Relaxed structures from a DFT study of Mg on C's site in SiC (P63mc)

They can include metastable forms and reference structures, such as a clean host or a free molecule. Learned potentials proposed many of the starting structures, and made any amorphous part.

A periodic cell (C91MgSi92, charge +1, atomic moments summing to 0.5 μB), relaxed in r2SCAN:
184
Lattice="1.5389 7.9964 10.0772 10.7724 7.9964 0 -9.2335 10.6619 0" pbc="T T T"
Si -0.01 5.338 0
Si 3.079 5.332 0.005
Si 1.536 7.993 0.003
Si 4.608 7.993 0.003
Si -3.074 10.653 0
Si -0.001 10.656 0.004
Si 3.08 10.657 0.006
Si -4.623 13.32 0.004
Si -1.546 13.313 0.002
Si 1.541 13.316 0.002
Si 4.625 13.319 0.004
Mg -8.143 11.29 1.428
C 1.524 2.672 1.908
C -0.001 5.336 1.888
C 3.092 5.33 1.889
C -4.617 8 1.886
C -1.537 7.998 1.884
C 1.549 7.994 1.889
C 4.643 7.992 1.889
C 7.747 8.028 1.855
C -6.158 10.646 1.911
C -3.073 10.667 1.887
C 0.002 10.661 1.889
C 3.082 10.653 1.892
C 6.151 10.658 1.886
C 9.172 10.732 1.882
C -4.607 13.331 1.892
C -1.526 13.343 1.887
C 1.547 13.312 1.888
C 4.631 13.297 1.89
C 7.678 13.352 1.879
C 3.113 15.903 1.889
C -3.05 16.004 1.88
C 0.06 16.016 1.858
Si 0.202 17.88 2.335
Si -1.567 4.494 2.518
Si 1.545 4.467 2.527
Si -3.079 7.119 2.514
Si 0.006 7.115 2.514
Si 3.095 7.111 2.517
Si 6.206 7.117 2.511
Si -4.597 9.768 2.533
Si -1.533 9.773 2.515
Si 1.542 9.771 2.516
Si 4.62 9.768 2.52
Si 7.683 9.785 2.516
Si -3.059 12.446 2.523
Si 0.006 12.438 2.514
Si 3.084 12.424 2.523
Si 6.162 12.428 2.521
Si -4.591 15.117 2.518
Si -1.5 15.136 2.51
Si 1.552 15.079 2.519
Si 4.65 15.053 2.526
Si -6.109 12.466 2.581
Si 10.63 10.014 2.748
Si 3.206 17.527 2.754
C 0.066 17.805 4.334
C 1.552 4.453 4.414
C 0.004 7.11 4.403
C 3.092 7.111 4.408
C -4.602 9.777 4.422
C -1.534 9.776 4.405
C 1.542 9.774 4.408
C 4.621 9.771 4.416
C 7.704 9.784 4.413
C -6.15 12.442 4.45
C -3.067 12.446 4.413
C 0.006 12.446 4.403
C 3.084 12.432 4.419
C 6.16 12.431 4.416
C 9.225 12.45 4.41
C -4.595 15.106 4.405
C -1.511 15.123 4.402
C 1.561 15.102 4.415
C 4.629 15.089 4.422
C 7.691 15.105 4.403
C -3.05 17.777 4.404
C 3.135 17.733 4.56
C 1.535 20.501 4.553
Si -0.005 5.334 5.023
Si -1.544 7.994 5.017
Si 1.545 7.997 5.021
Si 4.633 7.996 5.031
Si -3.062 10.668 5.04
Si 0.003 10.672 5.017
Si 3.08 10.655 5.038
Si 6.157 10.657 5.039
Si -1.525 13.342 5.03
Si 1.544 13.324 5.035
Si 4.623 13.313 5.045
Si 7.687 13.334 5.039
Si -6.131 15.996 5.023
Si -3.053 16.001 5.026
Si 0.031 16.025 5.003
Si 6.16 15.99 5.042
Si -1.496 18.661 5.002
Si 9.202 10.697 5.098
Si -4.595 13.337 5.052
Si 3.099 15.947 5.104
Si 1.556 18.667 5.055
Si 4.658 18.658 5.095
Si 3.099 21.359 5.09
C 1.523 7.984 6.911
C -3.075 10.663 6.926
C -0.004 10.677 6.896
C 3.071 10.652 6.934
C 6.153 10.657 6.93
C -4.606 13.329 6.934
C -1.533 13.337 6.919
C 1.542 13.328 6.924
C 4.616 13.317 6.934
C 7.688 13.323 6.927
C 10.758 13.312 6.897
C -6.137 15.981 6.901
C -3.068 15.996 6.917
C 0.012 16.005 6.905
C 6.15 15.989 6.926
C 9.213 15.984 6.892
C -4.619 18.656 6.929
C -1.526 18.655 6.907
C 1.546 18.661 6.941
C 3.082 15.972 6.968
C 4.631 18.662 6.963
C -0.019 21.329 6.962
C 3.091 21.329 6.958
Si -0.039 8.9 7.483
Si 3.057 8.869 7.544
Si -1.539 11.558 7.547
Si 1.529 11.552 7.541
Si 0.005 14.226 7.545
Si 9.23 14.213 7.54
Si -7.696 16.839 7.487
Si -4.61 16.874 7.539
Si -1.528 16.883 7.545
Si 7.686 16.88 7.548
Si -3.07 19.54 7.542
Si 4.614 11.541 7.554
Si 7.681 11.552 7.576
Si -3.069 14.222 7.554
Si 3.079 14.2 7.578
Si 6.154 14.213 7.561
Si 1.541 16.881 7.567
Si 4.621 16.876 7.577
Si -0.001 19.543 7.565
Si 3.084 19.546 7.576
Si 6.167 19.551 7.573
Si 1.534 22.207 7.564
Si 4.63 22.212 7.568
C 10.661 16.918 9.34
C 3.058 24.761 9.345
C -1.545 11.557 9.446
C 1.518 11.555 9.441
C -3.078 14.216 9.448
C -0.001 14.221 9.444
C 9.232 14.211 9.439
C -4.619 16.862 9.441
C -1.541 16.879 9.445
C 7.663 16.883 9.44
C -3.08 19.541 9.448
C 1.527 22.18 9.45
C 3.023 8.852 9.464
C 4.612 11.543 9.455
C 3.076 14.205 9.466
C 6.152 14.211 9.454
C 1.537 16.878 9.458
C 4.612 16.876 9.464
C -0.006 19.536 9.457
C 3.079 19.539 9.463
C 6.157 19.545 9.46
C -1.551 22.205 9.466
C 4.624 22.203 9.46
Si 12.01 15.819 9.888
Si 3.055 10.706 10.036
Si -4.587 18.618 10.036
Si -0.018 10.665 10.061
Si -1.541 13.334 10.069
Si 7.694 13.325 10.073
Si -3.072 15.985 10.073
Si -0.001 15.994 10.074
Si 9.189 16.001 10.051
Si 7.69 18.657 10.075
Si 1.528 23.943 10.055
Si 4.616 23.973 10.068

A periodic cell (C91MgSi92, charge +3, atomic moments summing to 0.5 μB), relaxed in r2SCAN:
184
Lattice="1.5389 7.9964 10.0772 10.7724 7.9964 0 -9.2335 10.6619 0" pbc="T T T"
Si -3.08 5.34 0.003
Si 3.082 5.345 0.002
Si 6.142 5.32 -0.001
Si 0.005 5.352 0.003
Si -4.618 7.994 0.003
Si -1.54 7.998 0.008
Si 1.538 8.002 0.006
Si 4.609 7.996 0.001
Si -3.082 10.657 0.008
Si 0 10.659 0.011
Si 3.076 10.66 0.006
Si 6.155 10.664 0.005
Si -4.618 13.327 0.006
Si -1.547 13.315 0.005
Si 1.539 13.323 0.007
Si 4.617 13.326 0.006
Mg 10.146 8.336 1.184
C 1.606 2.744 1.884
C 0.007 5.34 1.895
C 3.102 5.363 1.892
C -4.634 7.997 1.889
C -1.545 7.994 1.898
C 1.541 7.997 1.898
C 4.63 8.003 1.891
C 7.745 7.985 1.877
C 9.27 10.629 1.879
C -6.195 10.681 1.885
C -3.095 10.652 1.893
C -0.002 10.652 1.899
C 3.079 10.655 1.896
C 6.171 10.657 1.892
C -4.606 13.33 1.892
C -1.55 13.289 1.89
C 1.54 13.314 1.891
C 4.609 13.331 1.89
C 7.692 13.322 1.887
C -0.033 15.897 1.886
C -3.072 15.986 1.886
C 3.038 16.018 1.883
Si -1.535 4.463 2.52
Si 1.572 4.504 2.525
Si -3.087 7.108 2.52
Si -0.001 7.12 2.526
Si 3.085 7.126 2.526
Si 6.15 7.094 2.519
Si -4.632 9.768 2.526
Si -1.548 9.769 2.523
Si 1.538 9.768 2.527
Si 4.623 9.777 2.521
Si 7.7 9.773 2.543
Si -3.083 12.42 2.526
Si -0.001 12.425 2.523
Si 3.078 12.432 2.519
Si 6.152 12.442 2.522
Si -6.134 12.459 2.531
Si -1.572 15.04 2.527
Si -4.611 15.107 2.521
Si 1.532 15.074 2.53
Si 4.606 15.109 2.523
Si 3.075 17.775 2.565
Si 10.896 10.024 2.685
Si -0.167 17.532 2.697
C 1.546 4.453 4.417
C -0.001 7.112 4.438
C 3.08 7.115 4.436
C -4.633 9.777 4.415
C -1.548 9.774 4.417
C 1.538 9.77 4.439
C 4.623 9.776 4.412
C 7.704 9.768 4.425
C -6.155 12.447 4.422
C -3.081 12.433 4.418
C -0.001 12.441 4.415
C 3.075 12.445 4.41
C 6.151 12.438 4.414
C 9.226 12.437 4.406
C -4.608 15.102 4.412
C -1.542 15.092 4.419
C 1.532 15.103 4.42
C 4.602 15.111 4.412
C 7.68 15.104 4.411
C -3.069 17.767 4.407
C 3.059 17.782 4.427
C -0.021 17.744 4.503
C 1.552 20.468 4.496
Si -0.008 5.322 5.021
Si -1.561 7.997 5.02
Si 1.541 7.996 5.03
Si 4.633 8 5.02
Si -3.09 10.661 5.039
Si -0.011 10.672 5.02
Si 3.086 10.677 5.017
Si 6.155 10.667 5.043
Si -4.609 13.326 5.045
Si -1.544 13.318 5.045
Si 1.537 13.326 5.04
Si 4.612 13.332 5.035
Si 7.683 13.329 5.034
Si -6.137 15.988 5.025
Si -3.074 15.987 5.042
Si 3.066 15.99 5.05
Si 6.141 15.997 5.037
Si 9.218 10.678 5.071
Si -0.006 15.951 5.089
Si -1.559 18.663 5.074
Si 1.535 18.663 5.067
Si 4.614 18.67 5.051
Si 3.111 21.347 5.084
C -3.081 10.661 6.93
C -0.005 10.69 6.911
C 3.09 10.702 6.902
C 6.157 10.664 6.93
C -4.611 13.324 6.933
C -1.54 13.33 6.932
C 1.538 13.332 6.928
C 4.617 13.34 6.924
C 7.689 13.327 6.923
C 10.745 13.3 6.904
C -6.133 15.973 6.91
C -3.077 15.993 6.929
C 3.071 15.997 6.933
C 6.146 15.996 6.925
C 9.206 15.985 6.911
C -4.585 18.653 6.905
C -1.542 18.656 6.948
C 1.535 18.66 6.943
C 4.614 18.66 6.934
C -0.011 21.32 6.945
C 1.546 7.995 7.045
C -0.004 15.981 6.956
C 3.088 21.329 6.954
Si -0.11 8.95 7.479
Si 3.212 8.972 7.481
Si 1.543 11.57 7.55
Si 9.217 14.205 7.545
Si -7.701 16.728 7.483
Si -1.556 11.566 7.556
Si 4.635 11.578 7.558
Si 7.689 11.553 7.567
Si -3.077 14.216 7.565
Si -0.002 14.21 7.577
Si 3.078 14.222 7.563
Si 6.153 14.223 7.556
Si -4.605 16.877 7.558
Si -1.541 16.876 7.576
Si 1.535 16.879 7.574
Si 4.61 16.883 7.562
Si 7.669 16.887 7.552
Si -0.004 19.542 7.573
Si 3.08 19.544 7.571
Si 6.155 19.546 7.564
Si -3.061 19.555 7.572
Si 1.53 22.188 7.567
Si 4.635 22.196 7.574
Si 1.59 7.975 9.008
C 3.103 8.915 9.402
C 1.547 11.564 9.446
C 9.227 14.205 9.441
C 10.764 16.889 9.399
C 3.064 24.85 9.407
C -1.541 11.552 9.454
C 4.62 11.56 9.453
C -3.081 14.216 9.457
C 0 14.214 9.466
C 3.082 14.222 9.457
C 6.158 14.22 9.45
C -4.624 16.886 9.451
C -1.544 16.879 9.464
C 1.537 16.882 9.464
C 4.616 16.881 9.457
C 7.692 16.883 9.451
C -3.087 19.546 9.463
C -0.003 19.54 9.461
C 3.077 19.546 9.461
C 6.156 19.544 9.459
C -1.542 22.209 9.457
C 1.534 22.207 9.457
C 4.616 22.22 9.463
Si 0.009 10.713 10.046
Si 9.193 15.962 10.041
Si 3.083 10.696 10.07
Si -4.617 18.651 10.075
Si 1.512 23.97 10.072
Si 4.622 23.994 10.076

A periodic cell (C47MgSi48, charge +2, atomic moments summing to 0.9 μB), relaxed in r2SCAN:
96
Lattice="0 0 10.0772 9.2335 5.3309 0 0 10.6619 0" pbc="T T T"
Si 1.556 2.677 0.003
Si 0.01 5.332 0.016
Si 3.08 5.329 0.014
Si 4.616 7.992 0.014
Si 6.156 10.651 0.015
Si 4.616 13.31 0.015
Si 7.689 13.299 0.002
Mg 8.174 5.928 1.468
C 1.61 2.744 1.895
C 6.155 5.317 1.916
C 3.08 5.375 1.897
C 1.49 8.021 1.881
C 4.601 8 1.899
C 7.711 7.985 1.918
C 6.118 10.62 1.898
C 3.039 10.684 1.881
C 9.232 10.652 1.904
C 7.655 13.217 1.894
C 4.62 13.327 1.903
Si 3.088 1.79 2.537
Si 4.586 4.441 2.546
Si 1.563 4.501 2.538
Si 3.058 7.14 2.535
Si 1.456 9.827 2.477
Si 4.578 9.765 2.534
Si 7.681 9.788 2.547
Si 6.114 12.376 2.538
Si 9.22 12.418 2.537
Si 6.103 7.13 2.594
Si 0.15 2.064 2.742
Si 7.485 14.821 2.741
C 3.069 1.787 4.427
C 4.602 4.447 4.433
C 1.536 4.457 4.428
C 3.066 7.12 4.419
C 1.497 9.793 4.389
C 4.597 9.77 4.419
C 7.68 9.774 4.434
C 6.138 12.425 4.427
C 9.216 12.434 4.426
C 0.006 1.827 4.539
C 6.148 7.106 4.461
C 7.649 15.068 4.536
Si 1.524 8.001 5.024
Si 3.063 10.666 5.025
Si 1.572 2.704 5.099
Si 4.61 2.664 5.058
Si 3.069 5.347 5.057
Si 6.119 5.33 5.098
Si 9.221 5.334 5.053
Si 4.595 8.005 5.063
Si 7.674 8.021 5.097
Si 6.135 10.654 5.057
Si 9.227 10.662 5.059
Si 7.673 13.274 5.098
C 3.082 5.333 6.941
C 1.546 7.989 6.908
C 4.612 7.994 6.945
C 6.152 10.649 6.941
C 0.005 10.653 6.949
C 3.084 10.653 6.908
C 9.232 10.656 6.942
C 4.617 13.324 6.942
C 1.558 2.688 6.954
C 6.146 5.327 6.971
C 7.69 7.999 6.971
C 7.68 13.293 6.953
Si 7.691 6.217 7.55
Si 0.001 8.831 7.509
Si 1.582 11.569 7.51
Si 0.011 3.558 7.572
Si 3.095 3.564 7.583
Si 1.542 6.213 7.562
Si 4.608 6.225 7.577
Si 3.074 8.883 7.557
Si 6.144 8.883 7.577
Si 4.621 11.544 7.562
Si 7.691 11.524 7.583
Si 6.153 14.198 7.571
C 0.014 8.789 9.388
C 1.625 11.58 9.39
C 0.019 3.557 9.466
C 3.095 3.556 9.475
C 1.551 6.205 9.459
C 4.62 6.22 9.471
C 7.727 6.196 9.472
C 3.08 8.88 9.459
C 6.155 8.874 9.472
C 4.635 11.541 9.46
C 7.698 11.527 9.474
C 6.159 14.192 9.465
Si 0.168 10.559 9.73
Si 6.114 5.286 10.051
Si 1.552 7.968 10.074
Si 7.711 8.044 10.052
Si 3.107 10.658 10.074

A periodic cell (C47MgSi48, charge +3, atomic moments summing to 0.5 μB), relaxed in r2SCAN:
96
Lattice="0 0 10.0772 9.2335 5.3309 0 0 10.6619 0" pbc="T T T"
Si 1.528 2.694 0.012
Si 4.6 2.678 0.02
Si 6.123 5.328 0.013
Si 3.063 5.35 0.02
Si 4.621 8.009 0.019
Si 7.705 8.016 0.013
Si 3.096 10.666 0.01
Si 6.156 10.668 0.019
Si 9.227 10.683 0.021
Mg 9.137 15.553 1.151
C 1.546 2.676 1.903
C 4.61 2.69 1.904
C 3.032 5.362 1.9
C 6.071 5.357 1.906
C 4.613 8.017 1.903
C 7.705 7.961 1.903
C 1.502 8.072 1.903
C 3.138 10.697 1.904
C 6.172 10.658 1.898
C 9.225 10.687 1.905
C 7.677 13.345 1.901
Si 3.093 1.805 2.544
Si 1.518 4.474 2.536
Si 4.551 4.462 2.539
Si 3.08 7.131 2.539
Si 6.135 7.121 2.546
Si 4.658 9.781 2.537
Si 7.706 9.782 2.537
Si 6.13 12.433 2.536
Si 0.036 1.834 2.603
Si 9.214 12.459 2.553
Si 7.417 4.373 2.707
Si 1.749 9.785 2.683
C 3.076 1.793 4.432
C 1.526 4.462 4.422
C 4.594 4.458 4.428
C 3.07 7.125 4.425
C 6.146 7.119 4.434
C 4.621 9.785 4.424
C 7.692 9.786 4.423
C 6.144 12.448 4.425
C 9.223 12.458 4.439
C 7.656 4.446 4.531
C 9.232 7.115 4.47
C 1.554 9.79 4.512
Si 1.553 2.701 5.046
Si 7.673 8.024 5.045
Si 4.612 2.684 5.056
Si 3.062 5.347 5.054
Si 9.224 5.345 5.062
Si 6.099 5.357 5.077
Si 1.541 7.983 5.064
Si 4.609 8.014 5.055
Si 3.12 10.692 5.068
Si 6.156 10.672 5.053
Si 9.226 10.671 5.056
Si 7.671 13.305 5.073
C 1.547 2.715 6.923
C 4.612 2.683 6.943
C 6.103 5.342 6.944
C 3.068 5.351 6.942
C 1.552 7.991 6.94
C 4.609 8.014 6.942
C 7.68 8.038 6.926
C 3.119 10.675 6.934
C 6.154 10.676 6.941
C 9.228 10.675 6.944
C 7.666 13.315 6.945
C 9.228 5.35 7.048
Si 1.686 0.989 7.501
Si 7.547 6.31 7.508
Si 9.225 14.091 7.508
Si 3.089 3.59 7.578
Si 6.136 3.565 7.577
Si 1.535 6.214 7.58
Si 4.58 6.248 7.586
Si 3.087 8.9 7.573
Si 6.136 8.914 7.577
Si 9.231 8.909 7.572
Si 7.687 11.538 7.58
Si 4.645 11.576 7.583
Si 0.009 0.062 8.975
C 1.565 0.916 9.421
C 7.676 6.232 9.437
C 9.225 14.236 9.432
C 3.069 3.573 9.472
C 6.14 3.568 9.465
C 1.528 6.245 9.473
C 4.607 6.237 9.475
C 3.082 8.904 9.464
C 6.161 8.892 9.471
C 9.232 8.902 9.466
C 4.62 11.565 9.473
C 7.692 11.564 9.47
Si 1.563 8.014 10.076
Si 7.648 13.327 10.074

A periodic cell (C47MgSi48, charge +4), relaxed in HSE06:
96
Lattice="0 0 10.0772 9.2335 5.3309 0 0 10.6619 0" pbc="T T T"
Si 4.61 2.662 0.013
Si 3.077 5.33 0.006
Si 6.148 5.314 0.003
Si 4.62 7.98 0.009
Si 6.153 10.661 0.006
Si 9.221 10.673 0.01
Si 7.676 13.33 0.004
Mg 0.669 11.038 1.189
C 1.489 2.602 1.894
C 4.598 2.655 1.898
C 3.071 5.303 1.89
C 6.176 5.337 1.896
C 1.526 7.954 1.9
C 4.599 7.986 1.898
C 7.65 8.007 1.898
C 2.998 10.65 1.894
C 6.125 10.67 1.89
C 9.215 10.652 1.899
C 7.71 13.343 1.897
Si 4.616 4.423 2.536
Si 1.524 4.462 2.535
Si 3.096 7.055 2.538
Si 6.126 7.105 2.546
Si 4.628 9.751 2.535
Si 7.659 9.814 2.538
Si 6.137 12.448 2.536
Si 9.216 12.415 2.547
Si 3.076 1.776 2.566
Si 7.649 4.418 2.589
Si 9.143 7.424 2.753
Si 1.776 9.534 2.759
C 3.067 1.771 4.441
C 1.53 4.438 4.418
C 4.609 4.433 4.418
C 3.074 7.095 4.421
C 6.143 7.106 4.429
C 4.608 9.768 4.418
C 7.681 9.777 4.421
C 6.144 12.437 4.418
C 9.226 12.429 4.431
C 7.694 4.442 4.455
C 9.216 7.124 4.533
C 1.545 9.75 4.536
Si 6.124 5.333 5.042
Si 7.681 13.299 5.043
Si 1.563 2.692 5.077
Si 4.619 2.667 5.056
Si 3.076 5.32 5.05
Si 9.215 5.321 5.082
Si 1.538 7.928 5.082
Si 4.604 7.991 5.055
Si 7.636 8.029 5.081
Si 3.114 10.67 5.078
Si 6.146 10.666 5.05
Si 9.222 10.653 5.056
C 1.542 2.692 6.943
C 4.612 2.663 6.941
C 3.07 5.322 6.936
C 6.117 5.319 6.918
C 1.557 7.953 6.94
C 4.607 7.992 6.939
C 7.667 8.034 6.939
C 3.103 10.651 6.943
C 6.144 10.66 6.936
C 9.225 10.656 6.939
C 7.665 13.299 6.919
C 9.22 5.323 7.056
Si 1.643 0.948 7.496
Si 7.55 6.297 7.499
Si 9.229 14.052 7.5
Si 6.143 3.546 7.569
Si 3.094 3.565 7.575
Si 1.538 6.181 7.582
Si 4.589 6.219 7.572
Si 3.083 8.867 7.568
Si 6.123 8.903 7.581
Si 9.221 8.897 7.568
Si 7.681 11.526 7.572
Si 4.635 11.559 7.575
Si 9.174 5.298 9.03
C 1.543 0.891 9.408
C 7.666 6.237 9.417
C 0.001 8.853 9.42
C 3.076 3.552 9.47
C 6.15 3.551 9.462
C 1.534 6.215 9.474
C 4.618 6.21 9.467
C 3.079 8.869 9.459
C 6.149 8.883 9.473
C 9.22 8.894 9.459
C 4.614 11.55 9.469
C 7.687 11.556 9.467
Si 1.524 2.713 10.042
Si 3.112 10.625 10.041
Si 1.552 7.986 10.072
Si 7.691 8.013 10.071

A periodic cell (C47MgSi48, charge +3, net moment 1 μB), relaxed in HSE06:
96
Lattice="0 0 10.0772 9.2335 5.3309 0 0 10.6619 0" pbc="T T T"
Si 1.539 2.673 0.017
Si -0.001 5.323 0.026
Si 3.068 5.322 0.024
Si 1.541 7.987 0.021
Si 4.612 7.976 0.026
Si 3.075 10.633 0.02
Si 6.144 10.635 0.024
Si 4.603 13.297 0.025
Si 7.665 13.291 0.019
Mg 8.59 5.624 1.21
C 1.599 2.709 1.911
C 0.003 5.304 1.91
C 3.085 5.35 1.905
C 6.187 5.298 1.905
C 7.736 7.915 1.906
C 1.496 8.016 1.91
C 4.62 7.97 1.909
C 6.134 10.591 1.905
C 3.049 10.655 1.91
C 7.658 13.214 1.913
C 4.623 13.302 1.91
Si 4.601 4.417 2.541
Si 1.563 4.475 2.544
Si 3.075 7.111 2.543
Si 4.602 9.734 2.541
Si 7.699 9.751 2.542
Si 3.095 12.432 2.549
Si 6.12 12.355 2.545
Si 6.151 7.08 2.565
Si 1.539 9.777 2.591
Si 9.222 12.399 2.55
Si 0.128 1.985 2.719
Si 7.492 14.845 2.737
C 1.537 4.435 4.431
C 4.606 4.421 4.429
C 3.072 7.094 4.428
C 6.154 7.082 4.447
C 4.606 9.747 4.427
C 7.689 9.751 4.429
C 3.074 12.423 4.438
C 6.14 12.404 4.433
C 9.222 12.415 4.439
C 0.009 1.778 4.539
C 1.518 9.764 4.466
C 7.666 15.057 4.551
Si 1.534 7.96 5.046
Si 3.091 10.649 5.047
Si 1.575 2.683 5.083
Si 3.072 5.321 5.057
Si 6.111 5.313 5.081
Si 4.604 7.979 5.06
Si 7.669 8.001 5.074
Si 6.143 10.632 5.058
Si 9.229 10.638 5.061
Si 7.674 13.25 5.089
Si 4.614 13.306 5.061
Si 9.228 15.97 5.084
C 1.556 2.69 6.947
C 3.076 5.316 6.946
C 1.552 7.955 6.928
C 4.608 7.978 6.949
C 7.681 8.003 6.949
C 3.105 10.635 6.926
C 6.15 10.634 6.946
C 9.229 10.639 6.949
C 4.613 13.307 6.949
C 6.118 5.304 6.954
C 7.662 13.265 6.952
C 0.001 10.639 7.073
Si 7.579 6.261 7.512
Si 1.675 11.616 7.509
Si 9.223 14.039 7.514
Si 0.002 3.548 7.58
Si 3.1 3.559 7.591
Si 1.54 6.182 7.583
Si 4.588 6.212 7.585
Si 3.078 8.863 7.578
Si 6.131 8.876 7.585
Si 4.634 11.533 7.582
Si 7.683 11.494 7.593
Si 6.14 14.182 7.581
Si 0.05 10.62 9.038
C 7.686 6.201 9.427
C 1.565 11.558 9.426
C 9.218 14.172 9.436
C 0.005 3.543 9.471
C 3.079 3.544 9.482
C 1.534 6.213 9.478
C 4.61 6.205 9.477
C 3.072 8.868 9.473
C 6.151 8.859 9.478
C 4.608 11.524 9.477
C 7.687 11.523 9.483
C 6.145 14.184 9.471
Si 6.109 5.279 10.068
Si 7.702 8.017 10.07

A periodic cell (C47MgSi48, charge +2, net moment 2 μB), relaxed in HSE06:
96
Lattice="0 0 10.0772 9.2335 5.3309 0 0 10.6619 0" pbc="T T T"
Si 1.516 2.702 0.018
Si 4.594 2.676 0.021
Si 3.062 5.347 0.02
Si 6.126 5.329 0.017
Si 1.545 8.007 0.017
Si 4.608 8.007 0.02
Si 7.686 8.033 0.017
Si 3.077 10.66 0.018
Si 6.14 10.676 0.02
Si 9.218 10.685 0.021
Si 7.658 13.339 0.017
Mg 9.224 5.356 1.155
C 1.544 2.712 1.907
C 4.598 2.679 1.902
C 3.06 5.347 1.897
C 6.1 5.351 1.905
C 1.54 7.971 1.905
C 4.602 8.011 1.902
C 7.651 8.047 1.905
C 3.1 10.68 1.906
C 6.138 10.674 1.897
C 9.217 10.678 1.902
C 7.663 13.306 1.905
Si 3.067 1.795 2.538
Si 4.574 4.45 2.53
Si 1.53 4.484 2.529
Si 3.082 7.102 2.53
Si 6.131 7.127 2.536
Si 4.627 9.781 2.529
Si 7.67 9.816 2.53
Si 6.12 12.434 2.53
Si 9.216 12.445 2.536
Si 7.536 4.376 2.624
Si 9.212 7.293 2.629
Si 1.664 9.701 2.627
C 3.06 1.791 4.431
C 1.523 4.466 4.421
C 4.592 4.452 4.422
C 3.07 7.118 4.422
C 6.141 7.122 4.43
C 4.609 9.784 4.421
C 7.678 9.798 4.422
C 6.131 12.449 4.421
C 9.217 12.455 4.43
C 7.663 4.449 4.491
C 9.217 7.141 4.495
C 1.538 9.78 4.494
Si 1.542 2.706 5.049
Si 4.602 2.681 5.049
Si 3.062 5.346 5.048
Si 6.109 5.349 5.048
Si 9.218 5.346 5.033
Si 1.536 7.982 5.048
Si 4.601 8.012 5.048
Si 7.66 8.037 5.049
Si 3.094 10.68 5.048
Si 6.14 10.677 5.048
Si 9.218 10.676 5.048
Si 7.666 13.313 5.048
C 1.538 2.717 6.93
C 4.603 2.681 6.94
C 3.062 5.345 6.938
C 6.102 5.34 6.928
C 1.548 7.981 6.928
C 4.599 8.013 6.939
C 7.665 8.047 6.929
C 3.101 10.671 6.929
C 6.14 10.677 6.938
C 9.218 10.674 6.939
C 7.654 13.312 6.928
C 9.218 5.345 7.044
Si 1.666 0.985 7.502
Si 7.539 6.315 7.501
Si 9.218 14.068 7.5
Si 3.084 3.587 7.58
Si 6.131 3.563 7.574
Si 1.53 6.208 7.579
Si 4.576 6.243 7.579
Si 3.072 8.895 7.574
Si 6.12 8.918 7.579
Si 9.219 8.911 7.574
Si 7.674 11.539 7.579
Si 4.628 11.574 7.579
Si 9.218 5.345 8.951
C 1.53 0.907 9.432
C 7.676 6.237 9.431
C 9.219 14.225 9.43
C 3.061 3.568 9.469
C 6.138 3.567 9.465
C 1.524 6.238 9.468
C 4.605 6.234 9.468
C 3.067 8.899 9.465
C 6.143 8.898 9.468
C 9.219 8.905 9.465
C 4.6 11.564 9.469
C 7.681 11.569 9.468

A periodic cell (C47MgSi48, charge +1, net moment 1 μB), relaxed in HSE06:
96
Lattice="0 0 10.0772 9.2335 5.3309 0 0 10.6619 0" pbc="T T T"
Si 4.614 2.664 0.001
Si 3.066 5.323 0.004
Si 4.605 7.98 0.002
Si 6.143 10.655 0.004
Si 9.214 10.659 0.002
Mg 1.09 0.63 1.45
C 1.531 2.673 1.914
C 4.636 2.677 1.886
C 0.004 5.32 1.89
C 3.111 5.307 1.887
C 6.196 5.364 1.855
C 1.573 7.9 1.886
C 4.609 8.004 1.89
C 7.628 8.072 1.885
C 3.079 10.651 1.915
C 6.149 10.701 1.887
C 7.743 13.343 1.855
Si 7.882 15.208 2.307
Si 4.667 4.447 2.513
Si 1.556 4.458 2.533
Si 0.008 7.089 2.515
Si 3.113 7.061 2.523
Si 6.144 7.123 2.515
Si 4.636 9.779 2.533
Si 7.671 9.827 2.523
Si 6.185 12.479 2.513
Si 3.133 1.808 2.582
Si 9.095 7.371 2.748
Si 1.683 9.523 2.751
C 7.759 4.479 4.305
C 1.557 4.449 4.423
C 4.64 4.443 4.399
C 0.02 7.108 4.407
C 3.099 7.099 4.414
C 6.166 7.124 4.407
C 4.631 9.785 4.423
C 7.697 9.795 4.414
C 6.169 12.458 4.399
C 3.084 1.78 4.453
C 9.231 7.174 4.552
C 1.596 9.736 4.556
Si 4.64 2.678 5.046
Si 0.009 5.337 5.04
Si 3.104 5.327 5.039
Si 6.193 5.333 4.98
Si 4.627 8 5.04
Si 0.015 10.669 5.035
Si 6.165 10.685 5.039
Si 7.716 13.358 4.98
Si 1.56 2.696 5.096
Si 1.566 7.947 5.088
Si 7.666 8.043 5.087
Si 3.115 10.664 5.097
C 4.618 2.666 6.931
C 3.078 5.317 6.926
C 6.149 5.322 6.873
C 9.217 5.321 6.928
C 1.55 7.96 6.942
C 4.613 7.996 6.926
C 7.67 8.023 6.941
C 6.144 10.668 6.926
C 9.232 10.658 6.926
C 7.684 13.326 6.874
C 1.541 2.661 6.975
C 3.076 10.665 6.976
Si 6.161 3.556 7.533
Si 4.614 6.213 7.537
Si 7.654 6.234 7.495
Si 7.688 11.55 7.537
Si 9.227 14.173 7.496
Si 1.512 0.872 7.574
Si 3.086 3.551 7.568
Si 1.539 6.196 7.57
Si 3.076 8.87 7.56
Si 6.136 8.896 7.57
Si 9.22 8.889 7.56
Si 4.619 11.558 7.569
C 6.15 3.55 9.439
C 4.58 6.213 9.434
C 7.576 6.254 9.352
C 7.671 11.521 9.434
C 9.205 14.098 9.355
C 1.463 0.845 9.495
C 3.073 3.543 9.463
C 1.527 6.196 9.462
C 3.066 8.863 9.454
C 6.13 8.886 9.462
C 9.209 8.885 9.454
C 4.605 11.551 9.463
Si 8.91 5.147 9.911
Si 1.515 2.705 10.047
Si 3.1 10.62 10.048
Si 6.103 5.337 10.054
Si 1.528 7.973 10.069
Si 7.669 7.998 10.067
Si 7.674 13.278 10.054
